Relaxed crystal structures

Cs2AgFeCl6 (Fm-3m), relaxed in HSE06:
{"group": "Fm-3m", "cell": {"a": 10.377}, "sites": [["Cs", "8c", 0.25, 0.25, 0.25], ["Fe", "4a", 0, 0, 0], ["Ag", "4b", 0.5, 0.5, 0.5], ["Cl", "24e", 0.2319, 0, 0]]}

Cs2FeAuCl6 (I4/mmm), relaxed in r2SCAN+rVV10:
{"group": "I4/mmm", "cell": {"a": 7.432, "c": 9.801}, "sites": [["Cs", "4d", 0, 0.5, 0.25], ["Fe", "2a", 0, 0, 0], ["Au", "2b", 0, 0, 0.5], ["Cl", "4e", 0, 0, 0.2562], ["Cl", "8h", 0.2242, 0.2242, 0]]}

Cs2AuGaCl6 (I4/mmm), no spin, relaxed in r2SCAN+rVV10:
{"group": "I4/mmm", "cell": {"a": 7.544, "c": 9.904}, "sites": [["Cs", "4d", 0, 0.5, 0.25], ["Ga", "2a", 0, 0, 0], ["Au", "2b", 0, 0, 0.5], ["Cl", "4e", 0, 0, 0.265], ["Cl", "8h", 0.2158, 0.2158, 0]]}

Cs2HgCoCl6 (Fm-3m), relaxed in r2SCAN+rVV10:
{"group": "Fm-3m", "cell": {"a": 10.208}, "sites": [["Cs", "8c", 0.25, 0.25, 0.25], ["Co", "4a", 0, 0, 0], ["Hg", "4b", 0.5, 0.5, 0.5], ["Cl", "24e", 0.2389, 0, 0]]}

Cs2HgFeCl6 (Fm-3m), relaxed in r2SCAN+rVV10:
{"group": "Fm-3m", "cell": {"a": 10.363}, "sites": [["Cs", "8c", 0.25, 0.25, 0.25], ["Fe", "4a", 0, 0, 0], ["Hg", "4b", 0.5, 0.5, 0.5], ["Cl", "24e", 0.2329, 0, 0]]}

Cs2CuFeCl6 (I4/mmm), relaxed in r2SCAN+rVV10:
{"group": "I4/mmm", "cell": {"a": 7.137, "c": 9.668}, "sites": [["Cs", "4d", 0, 0.5, 0.25], ["Cu", "2a", 0, 0, 0], ["Fe", "2b", 0, 0, 0.5], ["Cl", "4e", 0, 0, 0.2406], ["Cl", "8h", 0.2626, 0.2626, 0]]}

Cs2AgCoCl6 (Fm-3m), relaxed in r2SCAN+rVV10:
{"group": "Fm-3m", "cell": {"a": 9.965}, "sites": [["Cs", "8c", 0.25, 0.25, 0.25], ["Co", "4a", 0, 0, 0], ["Ag", "4b", 0.5, 0.5, 0.5], ["Cl", "24e", 0.2303, 0, 0]]}

Cs2NiSnCl6 (Fm-3m), relaxed in r2SCAN+rVV10:
{"group": "Fm-3m", "cell": {"a": 10.338}, "sites": [["Cs", "8c", 0.25, 0.25, 0.25], ["Ni", "4a", 0, 0, 0], ["Sn", "4b", 0.5, 0.5, 0.5], ["Cl", "24e", 0.2333, 0, 0]]}

Cs2NiGeCl6 (Fm-3m), relaxed in r2SCAN+rVV10:
{"group": "Fm-3m", "cell": {"a": 10.118}, "sites": [["Cs", "8c", 0.25, 0.25, 0.25], ["Ni", "4a", 0, 0, 0], ["Ge", "4b", 0.5, 0.5, 0.5], ["Cl", "24e", 0.2395, 0, 0]]}

Cs2NiSnCl6 (R-3m), relaxed in r2SCAN+rVV10:
{"group": "R-3m", "cell": {"a": 7.348, "c": 37.211}, "sites": [["Cs", "6c", 0, 0, 0.1246], ["Cs", "6c", 0, 0, 0.2927], ["Sn", "6c", 0, 0, 0.4121], ["Ni", "3a", 0, 0, 0], ["Ni", "3b", 0, 0, 0.5], ["Cl", "18h", 0.1577, 0.8423, 0.4629], ["Cl", "18h", 0.1807, 0.8193, 0.6291]]}

Cs2NiSnCl6 (P-6m2), relaxed in r2SCAN+rVV10:
{"group": "P-6m2", "cell": {"a": 7.36, "c": 12.295}, "sites": [["Cs", "1e", "2/3", "1/3", 0], ["Cs", "1d", "1/3", "2/3", 0.5], ["Cs", "2g", 0, 0, 0.2337], ["Ni", "2h", "1/3", "2/3", 0.1207], ["Sn", "2i", "2/3", "1/3", 0.3555], ["Cl", "3j", 0.1835, 0.8165, 0], ["Cl", "3k", 0.8366, 0.1634, 0.5], ["Cl", "6n", 0.486, 0.514, 0.233]]}
